Relaxed surfaces of BeSnP2 (P-4m2)

Miller indices refer to the conventional cell with roughly a = 3.8 Å, c = 5.4 Å. A slab's termination, or an adsorbate's site, needn't be the most stable one. Unless it was free, the lattice is the bulk crystal's, which may come from another functional.

A (110) slab (8 Be, 16 P and 8 Sn atoms), relaxed in r2SCAN+rVV10:
32
Lattice="5.442 0 0 0 10.743 0 0 0 25.164" pbc="T T F"
P 4.775 7.158 7.289
P 0.667 8.956 7.289
Sn 2.721 2.686 8.142
Sn 2.721 8.057 8.446
Be 5.228 5.821 8.878
Be 0.214 10.293 8.878
P 1.443 1.108 9.765
P 3.999 4.264 9.765
P 1.5 6.419 9.948
P 3.942 9.696 9.948
Sn 0 2.686 11.134
Sn 0 8.057 11.183
Be 2.672 0.043 11.298
Be 2.77 5.328 11.298
P 4.065 1.125 12.557
P 1.377 4.246 12.557
P 4.098 6.497 12.606
P 1.344 9.618 12.606
Be 0.049 5.415 13.866
Be 5.393 10.7 13.866
Sn 2.721 2.686 13.981
Sn 2.721 8.057 14.03
P 1.221 1.047 15.216
P 4.221 4.324 15.216
P 1.278 6.479 15.399
P 4.164 9.635 15.399
Be 2.935 0.45 16.285
Be 2.507 4.922 16.285
Sn 0 2.686 16.718
Sn 0 8.057 17.022
P 3.388 1.787 17.875
P 2.054 3.585 17.875

A (110) slab with CO added as an adsorbate (16 Be, 1 C, 1 O, 32 P and 16 Sn atoms), relaxed in r2SCAN+rVV10 with the first 36 atoms held:
66
Lattice="-10.884 0 0 -5.442 -10.743 0 0 0 25.164" pbc="T T F"
P -11.551 -3.585 6.039
P -6.109 -3.585 6.039
P -10.217 -1.787 6.039
P -4.775 -1.787 6.039
Sn -13.605 -8.057 6.892
Sn -8.163 -8.057 6.892
Sn -8.163 -2.686 7.196
Sn -2.721 -2.686 7.196
Be -11.098 -4.922 7.628
Be -5.656 -4.922 7.628
Be -10.67 -0.45 7.628
Be -5.228 -0.45 7.628
P -14.883 -9.635 8.515
P -9.441 -9.635 8.515
P -12.327 -6.479 8.515
P -6.885 -6.479 8.515
P -9.384 -4.324 8.698
P -3.942 -4.324 8.698
P -6.942 -1.047 8.698
P -1.5 -1.047 8.698
Sn -10.884 -8.057 9.884
Sn -5.442 -8.057 9.884
Sn -10.884 -2.686 9.933
Sn -5.442 -2.686 9.933
Be -13.654 -10.7 10.048
Be -8.212 -10.7 10.048
Be -13.556 -5.415 10.048
Be -8.114 -5.415 10.048
P -12.261 -9.618 11.307
P -6.819 -9.618 11.307
P -9.507 -6.497 11.307
P -4.065 -6.497 11.307
P -12.228 -4.246 11.356
P -6.786 -4.246 11.356
P -9.54 -1.125 11.356
P -4.098 -1.125 11.356
Be -10.832 -5.343 12.614
Be -5.386 -5.34 12.621
Be -5.488 -0.057 12.638
Be -0.05 -0.057 12.62
Sn -13.617 -8.065 12.728
Sn -8.166 -8.061 12.726
Sn -8.176 -2.671 12.767
Sn -2.734 -2.677 12.776
P -15.107 -9.706 13.961
P -9.652 -9.676 13.958
P -12.11 -6.423 13.966
P -6.656 -6.434 13.97
P -9.568 -4.281 14.137
P -1.245 -1.124 14.148
P -4.136 -4.277 14.151
P -6.701 -1.137 14.167
Be -13.407 -10.326 15.034
Be -13.819 -5.835 15.062
Be -8.364 -5.829 15.058
Be -8.1 -10.5 15.206
Sn -10.89 -8.062 15.469
Sn -5.457 -8.089 15.477
Sn -6.088 -3.288 15.543
Sn -11.467 -3.235 15.541
C -3.54 -0.751 16.31
P -12.938 -8.98 16.621
P -14.282 -7.187 16.639
P -8.844 -7.158 16.649
P -7.493 -8.936 16.724
O -4.13 -1.337 17.084

A (110) slab with CO added as an adsorbate (16 Be, 1 C, 1 O, 32 P and 16 Sn atoms), relaxed in r2SCAN+rVV10 with the first 36 atoms held:
66
Lattice="-10.884 0 0 -5.442 -10.743 0 0 0 25.164" pbc="T T F"
P -11.551 -3.585 6.039
P -6.109 -3.585 6.039
P -10.217 -1.787 6.039
P -4.775 -1.787 6.039
Sn -13.605 -8.057 6.892
Sn -8.163 -8.057 6.892
Sn -8.163 -2.686 7.196
Sn -2.721 -2.686 7.196
Be -11.098 -4.922 7.628
Be -5.656 -4.922 7.628
Be -10.67 -0.45 7.628
Be -5.228 -0.45 7.628
P -14.883 -9.635 8.515
P -9.441 -9.635 8.515
P -12.327 -6.479 8.515
P -6.885 -6.479 8.515
P -9.384 -4.324 8.698
P -3.942 -4.324 8.698
P -6.942 -1.047 8.698
P -1.5 -1.047 8.698
Sn -10.884 -8.057 9.884
Sn -5.442 -8.057 9.884
Sn -10.884 -2.686 9.933
Sn -5.442 -2.686 9.933
Be -13.654 -10.7 10.048
Be -8.212 -10.7 10.048
Be -13.556 -5.415 10.048
Be -8.114 -5.415 10.048
P -12.261 -9.618 11.307
P -6.819 -9.618 11.307
P -9.507 -6.497 11.307
P -4.065 -6.497 11.307
P -12.228 -4.246 11.356
P -6.786 -4.246 11.356
P -9.54 -1.125 11.356
P -4.098 -1.125 11.356
Be -10.836 -5.312 12.627
Be -5.383 -5.334 12.622
Be -5.48 -0.046 12.625
Be -0.059 -0.033 12.619
Sn -13.597 -8.056 12.726
Sn -8.165 -8.054 12.723
Sn -8.163 -2.684 12.751
Sn -2.715 -2.684 12.796
P -15.112 -9.686 13.966
P -9.657 -9.689 13.966
P -12.106 -6.422 13.963
P -6.663 -6.421 13.959
P -4.129 -4.292 14.132
P -6.719 -1.118 14.143
P -9.622 -4.232 14.166
P -1.311 -1.083 14.152
Be -7.932 -10.235 15.034
Be -13.814 -5.852 15.046
Be -8.354 -5.78 15.05
Be -13.429 -10.34 15.071
Sn -10.88 -8.052 15.466
Sn -5.445 -8.048 15.483
Sn -10.253 -2.09 15.536
Sn -5.926 -3.132 15.618
P -12.928 -8.974 16.631
P -8.839 -7.127 16.633
P -7.498 -8.925 16.655
P -14.267 -7.176 16.65
C -4.125 -1.965 16.68
O -3.377 -1.761 17.501

A (110) slab (16 Be, 32 P and 16 Sn atoms), relaxed in r2SCAN+rVV10 with the first 36 atoms held:
64
Lattice="-10.884 0 0 -5.442 -10.743 0 0 0 25.164" pbc="T T F"
P -11.551 -3.585 6.039
P -6.109 -3.585 6.039
P -10.217 -1.787 6.039
P -4.775 -1.787 6.039
Sn -13.605 -8.057 6.892
Sn -8.163 -8.057 6.892
Sn -8.163 -2.686 7.196
Sn -2.721 -2.686 7.196
Be -11.098 -4.922 7.628
Be -5.656 -4.922 7.628
Be -10.67 -0.45 7.628
Be -5.228 -0.45 7.628
P -14.883 -9.635 8.515
P -9.441 -9.635 8.515
P -12.327 -6.479 8.515
P -6.885 -6.479 8.515
P -9.384 -4.324 8.698
P -3.942 -4.324 8.698
P -6.942 -1.047 8.698
P -1.5 -1.047 8.698
Sn -10.884 -8.057 9.884
Sn -5.442 -8.057 9.884
Sn -10.884 -2.686 9.933
Sn -5.442 -2.686 9.933
Be -13.654 -10.7 10.048
Be -8.212 -10.7 10.048
Be -13.556 -5.415 10.048
Be -8.114 -5.415 10.048
P -12.261 -9.618 11.307
P -6.819 -9.618 11.307
P -9.507 -6.497 11.307
P -4.065 -6.497 11.307
P -12.228 -4.246 11.356
P -6.786 -4.246 11.356
P -9.54 -1.125 11.356
P -4.098 -1.125 11.356
Be -10.831 -5.343 12.618
Be -5.389 -5.344 12.619
Be -5.492 -0.061 12.627
Be -0.053 -0.063 12.626
Sn -13.615 -8.064 12.727
Sn -8.171 -8.063 12.727
Sn -8.177 -2.675 12.775
Sn -2.736 -2.675 12.774
P -15.103 -9.707 13.956
P -9.657 -9.705 13.959
P -12.099 -6.434 13.968
P -6.657 -6.435 13.97
P -9.571 -4.282 14.147
P -4.131 -4.279 14.148
P -6.697 -1.13 14.162
P -1.256 -1.131 14.161
Be -13.405 -10.325 15.032
Be -7.96 -10.326 15.037
Be -13.808 -5.836 15.059
Be -8.363 -5.836 15.061
Sn -10.879 -8.079 15.472
Sn -5.44 -8.083 15.471
Sn -11.474 -3.242 15.561
Sn -6.028 -3.234 15.568
P -12.935 -8.983 16.623
P -7.493 -8.985 16.629
P -14.273 -7.187 16.638
P -8.826 -7.186 16.64

A (110) slab (16 Be, 32 P and 16 Sn atoms), relaxed in HSE06+D4 with the first 36 atoms held:
64
Lattice="-10.884 0 0 -5.442 -10.743 0 0 0 25.164" pbc="T T F"
P -11.551 -3.585 6.039
P -6.109 -3.585 6.039
P -10.217 -1.787 6.039
P -4.775 -1.787 6.039
Sn -13.605 -8.057 6.892
Sn -8.163 -8.057 6.892
Sn -8.163 -2.686 7.196
Sn -2.721 -2.686 7.196
Be -11.098 -4.922 7.628
Be -5.656 -4.922 7.628
Be -10.67 -0.45 7.628
Be -5.228 -0.45 7.628
P -14.883 -9.635 8.515
P -9.441 -9.635 8.515
P -12.327 -6.479 8.515
P -6.885 -6.479 8.515
P -9.384 -4.324 8.698
P -3.942 -4.324 8.698
P -6.942 -1.047 8.698
P -1.5 -1.047 8.698
Sn -10.884 -8.057 9.884
Sn -5.442 -8.057 9.884
Sn -10.884 -2.686 9.933
Sn -5.442 -2.686 9.933
Be -13.654 -10.7 10.048
Be -8.212 -10.7 10.048
Be -13.556 -5.415 10.048
Be -8.114 -5.415 10.048
P -12.261 -9.618 11.307
P -6.819 -9.618 11.307
P -9.507 -6.497 11.307
P -4.065 -6.497 11.307
P -12.228 -4.246 11.356
P -6.786 -4.246 11.356
P -9.54 -1.125 11.356
P -4.098 -1.125 11.356
Be -10.824 -5.334 12.591
Be -5.381 -5.334 12.591
Be -5.497 -0.062 12.597
Be -0.055 -0.063 12.597
Sn -13.61 -8.059 12.706
Sn -8.168 -8.059 12.706
Sn -8.175 -2.672 12.734
Sn -2.734 -2.673 12.734
P -15.106 -9.7 13.904
P -9.664 -9.7 13.904
P -12.089 -6.43 13.916
P -6.648 -6.43 13.916
P -9.561 -4.276 14.089
P -4.119 -4.277 14.09
P -6.698 -1.131 14.106
P -1.257 -1.132 14.105
Be -13.402 -10.321 14.959
Be -7.961 -10.321 14.96
Be -13.805 -5.842 14.983
Be -8.362 -5.841 14.983
Sn -10.876 -8.075 15.401
Sn -5.434 -8.075 15.401
Sn -11.429 -3.214 15.521
Sn -5.987 -3.213 15.521
P -12.93 -8.977 16.529
P -7.489 -8.978 16.529
P -14.267 -7.183 16.55
P -8.824 -7.182 16.55

A (110) slab with CO added as an adsorbate (16 Be, 1 C, 1 O, 32 P and 16 Sn atoms), relaxed in HSE06+D4 with the first 36 atoms held:
66
Lattice="-10.884 0 0 -5.442 -10.743 0 0 0 25.164" pbc="T T F"
P -11.551 -3.585 6.039
P -6.109 -3.585 6.039
P -10.217 -1.787 6.039
P -4.775 -1.787 6.039
Sn -13.605 -8.057 6.892
Sn -8.163 -8.057 6.892
Sn -8.163 -2.686 7.196
Sn -2.721 -2.686 7.196
Be -11.098 -4.922 7.628
Be -5.656 -4.922 7.628
Be -10.67 -0.45 7.628
Be -5.228 -0.45 7.628
P -14.883 -9.635 8.515
P -9.441 -9.635 8.515
P -12.327 -6.479 8.515
P -6.885 -6.479 8.515
P -9.384 -4.324 8.698
P -3.942 -4.324 8.698
P -6.942 -1.047 8.698
P -1.5 -1.047 8.698
Sn -10.884 -8.057 9.884
Sn -5.442 -8.057 9.884
Sn -10.884 -2.686 9.933
Sn -5.442 -2.686 9.933
Be -13.654 -10.7 10.048
Be -8.212 -10.7 10.048
Be -13.556 -5.415 10.048
Be -8.114 -5.415 10.048
P -12.261 -9.618 11.307
P -6.819 -9.618 11.307
P -9.507 -6.497 11.307
P -4.065 -6.497 11.307
P -12.228 -4.246 11.356
P -6.786 -4.246 11.356
P -9.54 -1.125 11.356
P -4.098 -1.125 11.356
Be -10.828 -5.341 12.588
Be -5.382 -5.338 12.595
Be -5.49 -0.06 12.613
Be -0.054 -0.06 12.594
Sn -13.62 -8.068 12.706
Sn -8.168 -8.063 12.704
Sn -8.179 -2.672 12.73
Sn -2.737 -2.678 12.738
P -15.106 -9.712 13.912
P -9.648 -9.683 13.908
P -12.101 -6.434 13.912
P -6.647 -6.442 13.917
P -9.559 -4.286 14.082
P -4.125 -4.281 14.099
P -6.7 -1.146 14.113
P -1.245 -1.131 14.093
Be -13.399 -10.329 14.963
Be -13.816 -5.852 14.984
Be -8.366 -5.848 14.978
Be -8.079 -10.486 15.132
Sn -10.884 -8.069 15.395
Sn -5.452 -8.095 15.405
Sn -6.038 -3.266 15.518
Sn -11.426 -3.219 15.502
C -3.506 -0.73 16.255
P -12.928 -8.983 16.532
P -14.28 -7.198 16.547
P -7.485 -8.94 16.626
P -8.842 -7.166 16.556
O -4.086 -1.312 17.029
